Relaxed structures from a DFT study of interstitial H in amorphous In-Zn oxide (In:Zn = 1:3)

They can include metastable forms and reference structures, such as a clean host or a free molecule. Learned potentials proposed many of the starting structures, and made any amorphous part.

A periodic cell (HIn18O81Zn54, charge -1), relaxed in r2SCAN:
154
Lattice="12.3941 0 0 0 12.3941 0 0 0 12.3941" pbc="T T T"
Zn 8.063 9.919 0.05
Zn 9.216 0.711 0.345
Zn 10.496 7.413 0.394
O 9.994 9.261 0.404
Zn 1.355 8.314 0.477
H 2.997 1.636 0.622
O 8.88 2.815 0.694
Zn 8.956 4.786 0.684
O 0.756 4.672 0.832
O 8.165 11.623 0.977
Zn 1.487 11.961 0.979
O 0.488 1.376 1.196
O 7.004 5.009 1.229
O 5.823 1.82 1.349
O 12.165 11.051 1.303
O 4.756 11.454 1.315
O 7.022 8.989 1.431
Zn 6.472 12.348 1.405
O 12.163 7.686 1.52
O 3.338 4.461 1.61
In 6.52 7.028 1.567
O 10.106 5.901 1.673
Zn 3.783 0.882 1.848
Zn 3.052 6.624 1.93
In 1.507 3.028 2.016
Zn 7.152 3.12 2.049
O 2.528 8.738 1.994
In 11.253 9.493 2.244
O 10.073 0.865 2.279
Zn 10.3 2.755 2.286
In 12.207 5.718 2.439
Zn 3.621 10.287 2.436
Zn 11.861 0.241 2.534
O 2.468 11.854 2.673
O 4.852 6.672 2.79
O 11.977 3.532 2.961
Zn 4.707 4.606 2.982
Zn 7.97 9.2 3.035
Zn 8.855 12.045 3.106
O 6.983 0.136 3.349
O 2.781 2.022 3.308
O 8.844 3.57 3.345
O 1.655 6.281 3.362
O 7.864 7.176 3.364
O 9.641 10.184 3.395
O 6.011 3.365 3.746
In 9.156 5.602 3.656
Zn 1.63 8.307 3.673
O 12.25 9.005 4.12
O 4.642 9.841 4.055
Zn 6.012 11.126 4.245
O 11.121 5.759 4.349
O 12.346 0.124 4.404
Zn 2.066 0.35 4.412
Zn 4.779 7.845 4.361
Zn 6.332 1.606 4.458
Zn 3.373 3.036 4.804
Zn 11.948 3.916 4.899
O 7.386 9.804 4.852
O 4.171 4.776 4.971
O 2.929 8.033 5.141
Zn 0.228 10.649 5.095
Zn 8.896 3.002 5.181
Zn 11.42 7.517 5.225
Zn 7.687 7.326 5.34
O 1.45 3.904 5.38
In 2.32 5.886 5.388
O 9.187 12.327 5.382
Zn 6.104 4.299 5.595
O 7.973 5.295 5.626
In 9.398 10.132 5.571
O 5.851 0.135 5.713
Zn 3.519 9.861 5.723
O 2.042 11.073 5.665
O 9.576 7.967 5.793
O 3.161 1.444 5.942
O 10.666 2.783 5.876
O 7.307 2.486 6.036
O 5.897 7.613 6.019
In 11.08 0.614 6.165
O 0.524 6.918 6.291
O 11.202 10.74 6.51
Zn 7.632 12.357 6.47
Zn 6.423 9.46 6.612
In 1.639 2.565 7.035
O 0.584 0.804 7.138
O 4.85 10.456 7.138
In 4.476 0.375 7.257
O 3.104 6.332 7.334
Zn 5.024 6.591 7.509
Zn 1.795 7.9 7.478
O 8.18 9.709 7.451
Zn 1.689 11.461 7.535
O 5.964 4.82 7.667
In 8.076 5.154 7.753
Zn 11.838 6.29 7.801
Zn 9.27 8.095 7.795
Zn 7.379 2.049 7.931
Zn 10.584 3.269 7.869
O 0.176 3.836 7.996
O 10.226 5.318 8.143
O 10.562 1.223 8.318
O 3.04 3.418 8.283
O 2.389 9.503 8.262
Zn 11.237 10.106 8.399
O 7.646 12.361 8.392
O 5.551 1.748 8.51
O 8.617 3.302 8.645
O 11.028 8.163 8.553
Zn 4.312 9.542 8.738
O 3.063 12.32 8.724
In 2.173 5.218 8.889
O 8.157 6.941 8.934
Zn 12.275 0.578 9.011
O 0.953 6.886 9.017
O 5.232 7.837 9.04
O 0.373 11.119 9.032
Zn 8.167 10.532 9.217
In 4.894 3.654 9.255
Zn 9.703 0.252 9.805
Zn 0.131 3.189 9.782
O 10.025 10.695 9.807
Zn 9.707 6.1 9.929
Zn 6.534 0.532 9.95
Zn 6.935 7.955 10.089
O 3.922 5.449 10.212
Zn 12.148 7.831 10.178
In 1.837 10.252 10.23
O 0.876 1.506 10.376
In 2.943 1.032 10.529
O 1.203 4.561 10.636
O 3.844 9.54 10.746
O 7.272 9.724 10.689
O 8.222 1.053 10.843
In 8.747 3.052 10.81
O 6.418 3.438 10.792
In 4.192 7.431 10.917
O 5.018 0.352 11.054
O 3.731 2.897 11.057
O 10.994 3.209 11.077
O 8.599 5.128 11.191
O 11.097 6.518 11.194
O 0.421 9.2 11.375
O 10.743 0.166 11.582
Zn 6.612 5.143 11.599
Zn 11.955 4.858 11.722
Zn 11.05 10.617 11.717
O 2.374 11.694 11.671
O 6.086 6.983 11.759
Zn 11.958 1.591 11.931
Zn 4.385 11.066 11.878
Zn 5.331 2.21 11.979
In 2.782 4.662 11.976
O 2.737 6.876 12.345

A periodic cell (HIn18O81Zn54, charge -1), relaxed in HSE06:
154
Lattice="12.3941 0 0 0 12.3941 0 0 0 12.3941" pbc="T T T"
Zn 8.062 9.913 0.059
Zn 9.207 0.719 0.345
Zn 10.518 7.421 0.394
O 10.011 9.27 0.411
Zn 1.363 8.309 0.481
H 2.986 1.618 0.602
O 8.876 2.822 0.695
Zn 8.946 4.788 0.681
O 0.753 4.677 0.841
O 8.154 11.63 0.972
Zn 1.497 11.98 0.976
O 0.487 1.388 1.188
O 7.001 5.018 1.225
O 12.18 11.057 1.319
O 4.758 11.432 1.299
O 5.807 1.82 1.35
O 7.054 8.954 1.438
Zn 6.457 12.345 1.419
O 12.167 7.691 1.534
O 3.338 4.455 1.594
In 6.51 7.022 1.566
O 10.115 5.897 1.66
Zn 3.789 0.897 1.858
Zn 3.054 6.621 1.931
In 1.493 3.032 2.005
Zn 7.136 3.129 2.048
O 2.531 8.736 1.999
In 11.267 9.504 2.24
O 10.068 0.866 2.283
Zn 10.286 2.754 2.302
In 12.213 5.721 2.438
Zn 3.625 10.291 2.44
Zn 11.858 0.25 2.528
O 2.488 11.873 2.672
O 4.856 6.674 2.785
O 11.977 3.539 2.957
Zn 4.695 4.606 2.988
Zn 7.99 9.165 3.052
Zn 8.851 12.025 3.081
O 2.756 2.047 3.299
O 8.842 3.596 3.347
O 6.984 0.127 3.355
O 1.655 6.272 3.367
O 7.862 7.147 3.373
O 9.652 10.17 3.393
In 9.177 5.61 3.629
Zn 1.632 8.296 3.674
O 6.004 3.36 3.751
O 12.256 9.015 4.111
O 4.643 9.84 4.061
O 11.122 5.771 4.328
Zn 6.019 11.121 4.271
O 12.338 0.132 4.404
Zn 2.054 0.355 4.41
Zn 4.776 7.845 4.367
Zn 6.357 1.6 4.466
Zn 3.334 3.044 4.809
Zn 11.949 3.913 4.892
O 7.394 9.8 4.853
O 4.158 4.776 4.965
O 2.93 8.026 5.148
Zn 0.222 10.659 5.095
Zn 8.886 3.076 5.203
Zn 11.426 7.527 5.211
Zn 7.7 7.292 5.345
O 1.444 3.912 5.408
In 2.316 5.887 5.392
O 9.194 12.307 5.403
Zn 6.098 4.288 5.6
O 7.996 5.267 5.645
In 9.399 10.13 5.568
O 5.855 0.134 5.731
Zn 3.519 9.867 5.722
O 2.039 11.073 5.666
O 9.579 7.97 5.79
O 10.66 2.784 5.872
O 3.156 1.454 5.95
O 7.311 2.481 6.038
O 5.911 7.595 6.018
In 11.074 0.618 6.161
O 0.519 6.913 6.284
O 11.198 10.739 6.502
Zn 7.639 12.345 6.485
Zn 6.427 9.441 6.61
O 0.579 0.815 7.122
In 1.636 2.567 7.05
O 4.854 10.445 7.139
In 4.478 0.395 7.252
O 3.1 6.32 7.333
O 8.186 9.707 7.446
Zn 5.023 6.583 7.513
Zn 1.796 7.885 7.481
Zn 1.699 11.47 7.536
O 5.967 4.813 7.676
In 8.071 5.15 7.766
Zn 11.84 6.286 7.799
Zn 9.279 8.091 7.792
Zn 7.377 2.062 7.933
Zn 10.59 3.267 7.865
O 0.174 3.82 8.011
O 10.221 5.32 8.139
O 10.57 1.223 8.314
O 3.035 3.429 8.284
O 2.381 9.496 8.27
Zn 11.243 10.116 8.392
O 7.648 12.372 8.404
O 5.548 1.757 8.504
O 11.034 8.172 8.551
O 8.615 3.312 8.654
Zn 4.3 9.531 8.735
O 3.072 12.348 8.707
In 2.183 5.22 8.898
O 8.156 6.935 8.925
Zn 12.285 0.575 8.994
O 0.952 6.866 9.01
O 5.222 7.829 9.049
O 0.387 11.118 9.03
Zn 8.178 10.53 9.213
In 4.883 3.647 9.26
Zn 9.694 0.267 9.8
Zn 0.155 3.196 9.803
O 10.032 10.714 9.798
Zn 9.706 6.091 9.925
Zn 6.531 0.553 9.951
Zn 6.928 7.949 10.088
O 3.919 5.449 10.216
Zn 12.151 7.82 10.17
In 1.833 10.242 10.228
O 0.88 1.5 10.365
In 2.94 1.026 10.525
O 1.214 4.575 10.646
O 3.83 9.525 10.747
O 7.297 9.709 10.685
O 8.221 1.079 10.84
In 8.751 3.061 10.812
O 6.395 3.44 10.789
In 4.193 7.428 10.922
O 5.009 0.356 11.043
O 3.71 2.893 11.05
O 10.995 3.218 11.076
O 8.593 5.12 11.186
O 11.091 6.52 11.191
O 0.441 9.182 11.365
O 10.732 0.172 11.585
Zn 6.61 5.141 11.6
Zn 11.959 4.864 11.724
Zn 11.027 10.625 11.704
O 2.368 11.691 11.651
O 6.072 6.98 11.763
Zn 11.96 1.584 11.914
Zn 4.372 11.071 11.865
Zn 5.309 2.206 11.977
In 2.789 4.665 11.974
O 2.749 6.871 12.344

A periodic cell (HIn18O81Zn54, charge -1), relaxed in r2SCAN:
154
Lattice="12.3941 0 0 0 12.3941 0 0 0 12.3941" pbc="T T T"
Zn 9.254 0.708 0.346
Zn 10.482 7.452 0.373
O 10.033 9.315 0.356
Zn 1.343 8.358 0.47
O 8.77 2.802 0.718
Zn 8.903 4.79 0.692
O 0.715 4.71 0.851
O 8.199 11.63 0.966
Zn 1.607 11.968 0.99
O 0.687 1.427 1.191
O 6.953 5.02 1.192
O 4.806 11.408 1.247
O 5.695 1.742 1.367
O 7.096 8.982 1.373
O 12.294 11.089 1.364
Zn 6.51 12.305 1.413
In 6.513 7.054 1.51
O 12.143 7.724 1.49
O 3.295 4.558 1.646
O 10.081 5.925 1.633
Zn 3.031 6.66 1.921
Zn 7.141 3.082 1.999
O 2.506 8.792 1.995
Zn 4.03 0.908 2.112
In 1.55 3.141 2.11
O 10.144 0.877 2.245
In 11.274 9.547 2.212
Zn 10.332 2.763 2.32
In 12.182 5.774 2.429
Zn 3.68 10.285 2.398
Zn 11.951 0.293 2.509
O 4.846 6.759 2.716
O 2.633 11.966 2.676
Zn 4.75 4.657 2.921
O 12.012 3.547 2.983
Zn 7.984 9.207 3.007
Zn 8.898 12.102 3.159
O 2.963 2.142 3.256
O 8.926 3.62 3.336
O 7.001 0.212 3.352
O 1.618 6.331 3.351
O 7.833 7.18 3.361
O 9.654 10.184 3.362
O 6.116 3.433 3.634
In 9.156 5.644 3.629
Zn 1.648 8.339 3.697
O 4.664 9.854 4.041
O 12.244 9.004 4.104
Zn 6.044 11.155 4.233
O 11.12 5.776 4.333
Zn 4.784 7.838 4.339
O 0.004 0.139 4.385
Zn 2.083 0.327 4.441
Zn 6.312 1.7 4.555
O 4.156 4.926 4.827
O 7.397 9.802 4.818
Zn 3.642 2.966 4.884
Zn 11.997 3.951 4.914
Zn 0.213 10.642 5.083
Zn 8.958 3.103 5.167
Zn 11.438 7.523 5.217
O 2.947 8.02 5.167
In 2.314 5.869 5.348
Zn 7.674 7.302 5.333
O 9.268 12.258 5.295
O 1.5 3.876 5.393
In 9.41 10.098 5.547
Zn 5.978 4.327 5.572
O 7.933 5.213 5.621
O 2.031 11.011 5.643
O 5.857 0.107 5.701
Zn 3.545 9.851 5.718
O 9.571 7.921 5.781
O 3.049 1.336 5.927
H 5.115 2.779 5.85
O 10.736 2.813 5.886
O 7.633 2.155 6.043
O 5.897 7.62 6.011
In 11.086 0.627 6.124
O 0.529 6.9 6.29
Zn 7.709 0.076 6.391
O 11.21 10.72 6.499
Zn 6.441 9.491 6.577
In 1.645 2.527 7.03
O 0.552 0.781 7.136
O 4.858 10.436 7.138
In 4.487 0.369 7.224
O 3.085 6.173 7.349
O 8.199 9.68 7.421
Zn 4.98 6.622 7.464
Zn 1.829 7.838 7.491
Zn 1.682 11.436 7.504
O 5.962 4.872 7.658
In 8.078 5.165 7.74
Zn 11.839 6.302 7.806
Zn 9.278 8.084 7.791
Zn 10.583 3.278 7.853
Zn 7.432 2.034 7.953
O 0.243 3.845 8.019
O 10.239 5.297 8.148
O 10.525 1.26 8.301
O 2.383 9.466 8.256
Zn 11.256 10.08 8.37
O 7.661 12.344 8.362
O 5.578 1.759 8.465
O 2.975 3.129 8.586
O 11.036 8.143 8.553
O 8.582 3.342 8.689
Zn 4.303 9.543 8.737
O 3.07 12.277 8.686
In 2.107 5.101 8.903
O 8.151 6.938 8.93
Zn 12.218 0.542 8.978
O 0.974 6.852 9.029
O 5.176 7.799 9.038
O 0.378 11.104 9.016
In 4.945 3.689 9.12
Zn 8.166 10.54 9.166
Zn 9.688 0.262 9.79
Zn 0.032 3.176 9.802
O 10.035 10.715 9.762
Zn 6.535 0.531 9.911
Zn 9.671 6.085 9.939
Zn 6.898 7.95 10.076
O 3.88 5.315 10.237
Zn 12.175 7.809 10.181
In 1.858 10.29 10.222
O 0.801 1.487 10.326
In 2.888 1.137 10.374
O 7.295 9.718 10.646
O 1.12 4.544 10.655
O 3.837 9.542 10.735
O 8.215 1.053 10.835
In 8.75 3.039 10.833
O 6.229 3.417 10.8
In 4.133 7.385 10.879
O 4.981 0.414 10.96
O 10.956 3.184 11.149
O 8.536 5.096 11.183
O 11.064 6.524 11.183
O 0.415 9.231 11.347
O 10.772 0.163 11.582
Zn 6.536 5.119 11.589
Zn 11.062 10.602 11.603
O 2.4 11.781 11.638
O 3.35 2.649 11.727
O 6.04 6.977 11.712
Zn 11.895 4.858 11.754
Zn 4.378 11.131 11.805
Zn 12.046 1.535 11.966
Zn 5.228 2.179 11.978
In 2.692 4.655 12.012
O 2.687 6.898 12.315
Zn 8.097 9.945 12.393

A periodic cell (HIn18O81Zn54, charge -1), relaxed in HSE06:
154
Lattice="12.3941 0 0 0 12.3941 0 0 0 12.3941" pbc="T T T"
Zn 8.106 9.964 0.003
Zn 9.246 0.684 0.335
O 10.097 9.374 0.334
Zn 10.476 7.492 0.379
Zn 1.344 8.373 0.472
O 8.767 2.813 0.732
Zn 8.88 4.8 0.688
O 0.694 4.745 0.859
O 8.175 11.641 0.988
Zn 1.701 11.998 1.032
O 5.036 10.949 1.112
O 0.724 1.445 1.189
O 6.933 5.001 1.185
O 7.347 8.805 1.337
O 5.659 1.696 1.352
Zn 6.418 12.213 1.437
In 6.492 7.019 1.503
O 12.134 7.746 1.497
O 0.052 11.106 1.53
O 3.279 4.528 1.625
O 10.066 5.942 1.618
Zn 3.015 6.667 1.911
Zn 7.124 3.083 2.009
O 2.502 8.804 1.998
In 1.489 3.187 2.106
O 10.146 0.87 2.238
Zn 4.043 1.188 2.231
In 11.3 9.59 2.193
Zn 10.278 2.759 2.331
In 12.167 5.808 2.424
Zn 3.763 10.258 2.356
Zn 11.962 0.336 2.52
O 2.883 12.072 2.633
O 4.834 6.758 2.7
Zn 4.71 4.674 2.942
O 11.97 3.568 2.975
Zn 8.03 9.119 3.042
Zn 8.869 12.066 3.095
O 6.972 0.197 3.345
O 2.847 2.239 3.335
O 1.609 6.322 3.349
O 8.89 3.638 3.354
O 7.785 7.107 3.416
O 9.673 10.169 3.354
O 6.047 3.383 3.618
In 9.17 5.647 3.593
Zn 1.643 8.344 3.685
O 12.248 9.021 4.096
O 4.672 9.836 4.054
O 11.107 5.801 4.309
Zn 4.778 7.825 4.35
Zn 6.043 11.147 4.265
O 0.037 0.187 4.392
Zn 2.116 0.353 4.425
Zn 6.344 1.683 4.573
O 4.148 4.964 4.844
O 7.41 9.799 4.8
Zn 11.993 3.96 4.904
Zn 3.591 3.031 4.957
Zn 0.218 10.675 5.05
Zn 8.94 3.183 5.216
Zn 11.431 7.551 5.196
O 2.935 8.017 5.162
O 9.279 12.252 5.299
O 1.482 3.91 5.445
In 2.294 5.894 5.356
Zn 7.683 7.235 5.374
In 9.409 10.105 5.532
Zn 5.959 4.312 5.6
O 2.041 11.039 5.611
O 5.871 0.104 5.732
O 7.929 5.16 5.681
Zn 3.537 9.858 5.703
O 9.562 7.928 5.784
H 5.114 2.801 5.911
O 10.73 2.823 5.879
O 3.055 1.359 5.953
O 5.903 7.597 6.017
In 11.086 0.642 6.109
O 7.646 2.143 6.051
O 0.502 6.903 6.283
Zn 7.736 0.085 6.412
O 11.213 10.724 6.464
Zn 6.438 9.471 6.552
In 1.623 2.527 7.047
O 0.546 0.784 7.127
O 4.857 10.424 7.127
In 4.489 0.388 7.224
O 3.064 6.194 7.352
O 8.194 9.691 7.4
Zn 4.97 6.61 7.475
Zn 1.804 7.837 7.486
Zn 1.689 11.446 7.488
O 5.953 4.87 7.707
In 8.059 5.156 7.793
Zn 11.813 6.325 7.805
Zn 9.267 8.092 7.79
Zn 10.598 3.287 7.852
Zn 7.404 2.064 7.952
O 0.223 3.815 8.052
O 10.221 5.305 8.155
O 2.351 9.483 8.219
O 10.541 1.269 8.294
Zn 11.267 10.09 8.325
O 7.684 12.372 8.389
O 5.563 1.759 8.481
O 2.966 3.194 8.534
O 11.025 8.162 8.554
O 8.581 3.339 8.71
Zn 4.271 9.507 8.697
O 3.074 12.297 8.673
In 2.093 5.115 8.899
O 8.144 6.945 8.935
Zn 12.225 0.542 8.969
O 0.953 6.845 9.022
O 5.169 7.787 9.044
O 0.379 11.104 9.015
In 4.912 3.684 9.133
Zn 8.15 10.533 9.146
Zn 9.651 0.282 9.745
O 10.028 10.741 9.697
Zn 0.081 3.16 9.843
Zn 6.54 0.555 9.925
Zn 9.662 6.093 9.943
Zn 6.878 7.952 10.091
O 3.853 5.321 10.238
Zn 12.163 7.804 10.179
In 1.847 10.281 10.208
O 0.823 1.458 10.331
In 2.898 1.073 10.407
O 7.314 9.716 10.642
O 1.124 4.566 10.665
O 3.784 9.492 10.679
O 8.225 1.08 10.85
In 8.802 3.039 10.843
O 6.191 3.415 10.793
In 4.12 7.371 10.875
O 4.982 0.383 10.966
O 10.974 3.182 11.166
O 8.529 5.078 11.174
O 11.042 6.541 11.192
O 0.421 9.23 11.33
Zn 11.023 10.583 11.474
O 10.773 0.143 11.574
Zn 6.532 5.105 11.58
O 2.426 11.742 11.643
O 3.351 2.653 11.667
Zn 11.89 4.877 11.749
O 6.011 6.96 11.714
Zn 4.415 11.051 11.755
Zn 12.063 1.489 11.966
Zn 5.215 2.161 11.955
In 2.694 4.653 12.003
O 2.686 6.893 12.316

A periodic cell (HIn18O81Zn54, charge -1), relaxed in r2SCAN:
154
Lattice="12.3941 0 0 0 12.3941 0 0 0 12.3941" pbc="T T T"
Zn 8.085 9.905 0.004
Zn 9.239 0.678 0.331
Zn 10.53 7.412 0.379
O 10.022 9.262 0.383
Zn 1.333 8.402 0.487
Zn 8.99 4.817 0.617
O 8.836 2.823 0.687
O 0.823 4.628 0.885
O 8.184 11.598 0.933
Zn 1.553 11.979 1.01
O 0.502 1.327 1.157
O 7.092 5.076 1.202
O 3.916 4.974 1.323
O 4.771 11.462 1.32
O 5.799 1.79 1.383
O 7.049 9.025 1.401
O 12.308 11.002 1.433
Zn 6.534 12.316 1.404
In 6.545 7.073 1.528
O 12.179 7.692 1.51
O 10.168 5.88 1.626
Zn 3.173 6.766 1.864
Zn 7.202 3.156 2.012
O 2.518 8.847 2.023
In 1.397 2.921 2.147
O 10.08 0.837 2.245
Zn 4.168 0.855 2.204
Zn 10.273 2.735 2.236
In 11.242 9.478 2.242
In 12.267 5.729 2.442
Zn 11.853 0.197 2.524
Zn 3.602 10.381 2.478
O 2.566 12.165 2.731
O 4.942 6.913 2.843
O 11.884 3.53 2.949
Zn 4.921 4.821 2.925
Zn 7.977 9.235 3.011
Zn 8.87 12.101 3.197
O 8.926 3.574 3.345
O 1.724 6.311 3.324
O 7.94 7.209 3.339
O 6.993 0.177 3.36
O 9.65 10.21 3.399
In 9.188 5.6 3.591
O 6.258 3.657 3.665
Zn 1.654 8.303 3.702
O 4.356 1.713 3.971
Zn 3.061 3.262 4.08
O 12.224 8.924 4.113
O 4.561 9.984 4.141
O 11.15 5.752 4.33
Zn 6.01 11.198 4.306
O 12.303 0.047 4.415
Zn 6.294 1.719 4.417
Zn 4.812 7.988 4.4
Zn 1.939 0.108 4.577
H 3.924 1.314 4.796
O 4.12 4.743 4.835
O 7.359 9.804 4.829
Zn 11.926 3.899 4.884
Zn 0.081 10.533 5.131
Zn 8.875 3.075 5.183
O 2.951 8.007 5.196
O 1.467 3.826 5.34
Zn 7.7 7.302 5.304
Zn 11.419 7.469 5.251
In 2.347 5.867 5.358
O 9.191 12.322 5.369
Zn 6.079 4.33 5.527
O 8.034 5.309 5.624
In 9.371 10.107 5.562
O 1.897 10.861 5.712
O 5.917 0.113 5.813
O 9.585 7.962 5.811
Zn 3.484 9.81 5.847
O 10.651 2.785 5.891
O 3.029 1.124 5.968
O 7.273 2.532 6
O 5.922 7.619 6.037
In 11.058 0.618 6.168
O 0.546 6.864 6.296
Zn 7.677 12.325 6.508
Zn 6.428 9.46 6.611
O 11.136 10.732 6.553
In 1.73 2.507 6.986
O 0.555 0.797 7.13
O 4.848 10.409 7.197
In 4.499 0.271 7.314
O 3.102 6.159 7.35
O 8.176 9.715 7.438
Zn 4.999 6.603 7.48
Zn 1.825 7.814 7.512
Zn 1.653 11.443 7.541
O 5.96 4.833 7.59
In 8.097 5.15 7.726
Zn 11.864 6.241 7.814
Zn 9.277 8.098 7.8
Zn 7.37 2.034 7.864
Zn 10.594 3.259 7.862
O 0.285 3.827 7.978
O 10.259 5.252 8.168
O 10.528 1.245 8.316
O 2.392 9.434 8.29
Zn 11.247 10.043 8.41
O 7.685 12.374 8.435
O 5.552 1.74 8.487
O 3.009 3.124 8.557
O 8.554 3.299 8.644
O 11.036 8.106 8.574
Zn 4.31 9.516 8.806
O 3.049 12.223 8.761
In 2.145 5.086 8.921
O 8.162 6.925 8.911
Zn 12.225 0.541 8.982
O 0.978 6.814 9.033
O 0.361 11.092 9.032
In 4.965 3.696 9.132
O 5.178 7.768 9.062
Zn 8.139 10.511 9.212
Zn 9.668 0.231 9.787
Zn 0.078 3.184 9.769
O 10.007 10.674 9.775
Zn 9.706 6.084 9.931
Zn 6.539 0.589 9.97
Zn 6.907 7.89 10.094
O 3.904 5.302 10.236
Zn 12.207 7.781 10.197
In 1.862 10.293 10.242
O 0.807 1.481 10.324
In 2.889 1.118 10.431
O 1.174 4.511 10.673
O 7.271 9.669 10.663
In 8.754 3.045 10.797
O 6.239 3.413 10.812
O 3.849 9.555 10.773
O 8.229 1.063 10.864
In 4.134 7.371 10.913
O 4.986 0.411 11.014
O 10.974 3.194 11.097
O 8.529 5.098 11.134
O 11.105 6.477 11.193
O 0.379 9.25 11.344
O 10.751 0.104 11.569
Zn 11.05 10.55 11.601
Zn 6.516 5.1 11.654
O 6.049 6.974 11.735
O 2.39 11.765 11.689
O 3.348 2.626 11.769
Zn 11.973 4.826 11.782
Zn 11.963 1.54 11.899
Zn 4.369 11.133 11.861
Zn 5.225 2.21 12.027
In 2.733 4.645 12.072
O 2.605 6.987 12.259

A periodic cell (HIn18O81Zn54, charge -1), relaxed in HSE06:
154
Lattice="12.3941 0 0 0 12.3941 0 0 0 12.3941" pbc="T T T"
Zn 8.082 9.899 0.007
Zn 9.236 0.675 0.333
Zn 10.548 7.42 0.377
O 10.037 9.269 0.387
Zn 1.339 8.392 0.491
Zn 8.978 4.814 0.615
O 8.846 2.828 0.684
O 0.825 4.632 0.883
O 8.165 11.604 0.907
Zn 1.552 11.981 1.024
O 0.507 1.334 1.157
O 7.085 5.081 1.196
O 3.901 4.948 1.325
O 4.771 11.454 1.323
O 5.79 1.792 1.381
O 7.079 8.991 1.406
Zn 6.528 12.318 1.415
In 6.537 7.065 1.521
O 12.178 7.697 1.524
O 12.316 11.009 1.468
O 10.172 5.879 1.608
Zn 3.167 6.745 1.864
Zn 7.189 3.165 2.014
O 2.518 8.846 2.025
In 1.381 2.932 2.148
Zn 4.171 0.852 2.221
In 11.248 9.488 2.24
O 10.071 0.834 2.254
Zn 10.253 2.731 2.251
In 12.27 5.729 2.432
Zn 11.85 0.211 2.529
Zn 3.607 10.376 2.487
O 2.573 12.162 2.74
O 4.944 6.91 2.827
O 11.874 3.541 2.938
Zn 4.916 4.825 2.933
Zn 7.993 9.204 3.026
Zn 8.875 12.1 3.223
O 8.916 3.602 3.344
O 1.716 6.304 3.327
O 7.936 7.182 3.348
O 6.994 0.172 3.365
O 9.657 10.198 3.402
In 9.21 5.611 3.56
O 6.251 3.652 3.675
Zn 1.65 8.294 3.695
O 4.353 1.71 3.985
Zn 3.045 3.255 4.099
O 12.227 8.94 4.106
O 4.573 9.973 4.141
O 11.15 5.765 4.304
Zn 6.019 11.192 4.323
O 12.298 0.062 4.424
Zn 6.292 1.709 4.426
Zn 4.807 7.974 4.398
Zn 1.934 0.116 4.586
H 3.923 1.317 4.804
O 4.104 4.749 4.83
O 7.368 9.805 4.83
Zn 11.921 3.896 4.872
Zn 0.081 10.548 5.13
Zn 8.855 3.146 5.199
Zn 11.423 7.479 5.23
O 2.949 8.003 5.192
Zn 7.714 7.267 5.312
O 1.456 3.836 5.357
In 2.339 5.868 5.359
O 9.199 12.303 5.382
Zn 6.07 4.314 5.54
O 8.056 5.28 5.649
In 9.369 10.099 5.565
O 1.898 10.866 5.718
O 5.917 0.102 5.83
O 9.585 7.962 5.811
Zn 3.485 9.816 5.829
O 10.64 2.784 5.878
O 3.029 1.136 5.978
O 7.272 2.517 6.006
O 5.933 7.603 6.03
In 11.055 0.625 6.169
O 0.539 6.865 6.286
O 11.13 10.731 6.543
Zn 7.682 12.325 6.516
Zn 6.426 9.446 6.603
In 1.721 2.513 6.988
O 0.555 0.802 7.119
O 4.845 10.402 7.195
In 4.499 0.283 7.31
O 3.097 6.173 7.34
O 8.175 9.712 7.433
Zn 4.999 6.599 7.482
Zn 1.824 7.812 7.505
Zn 1.664 11.448 7.55
O 5.961 4.827 7.604
In 8.093 5.143 7.743
Zn 10.616 3.266 7.848
Zn 11.855 6.261 7.81
Zn 9.276 8.094 7.8
Zn 7.361 2.053 7.877
O 0.269 3.797 7.989
O 10.254 5.263 8.163
O 10.542 1.242 8.311
O 2.378 9.432 8.303
Zn 11.249 10.061 8.402
O 7.683 12.387 8.443
O 5.54 1.745 8.489
O 3.011 3.189 8.499
O 11.035 8.124 8.573
O 8.562 3.307 8.652
Zn 4.293 9.509 8.8
O 3.063 12.243 8.755
In 2.152 5.107 8.917
O 8.158 6.917 8.907
Zn 12.241 0.544 8.97
O 0.972 6.81 9.022
O 0.372 11.093 9.04
In 4.946 3.696 9.132
O 5.167 7.767 9.067
Zn 8.14 10.514 9.204
Zn 9.658 0.245 9.775
Zn 0.134 3.178 9.79
O 10.005 10.691 9.763
Zn 9.705 6.075 9.927
Zn 6.537 0.619 9.977
Zn 6.897 7.887 10.09
O 3.896 5.314 10.233
Zn 12.201 7.777 10.187
In 1.854 10.274 10.248
O 0.829 1.465 10.324
In 2.896 1.071 10.459
O 1.193 4.535 10.672
O 7.288 9.657 10.655
In 8.805 3.049 10.795
O 6.204 3.42 10.8
O 3.835 9.541 10.775
O 8.234 1.096 10.855
In 4.137 7.369 10.917
O 4.986 0.398 11.022
O 10.997 3.198 11.094
O 8.531 5.081 11.128
O 11.1 6.482 11.188
O 0.387 9.237 11.341
O 10.746 0.109 11.566
Zn 6.522 5.093 11.646
Zn 11.024 10.55 11.577
O 3.345 2.63 11.721
O 6.04 6.968 11.735
O 2.385 11.74 11.693
Zn 11.985 4.837 11.773
Zn 11.975 1.525 11.889
Zn 4.369 11.117 11.866
Zn 5.213 2.213 12.026
In 2.742 4.641 12.065
O 2.621 6.984 12.261
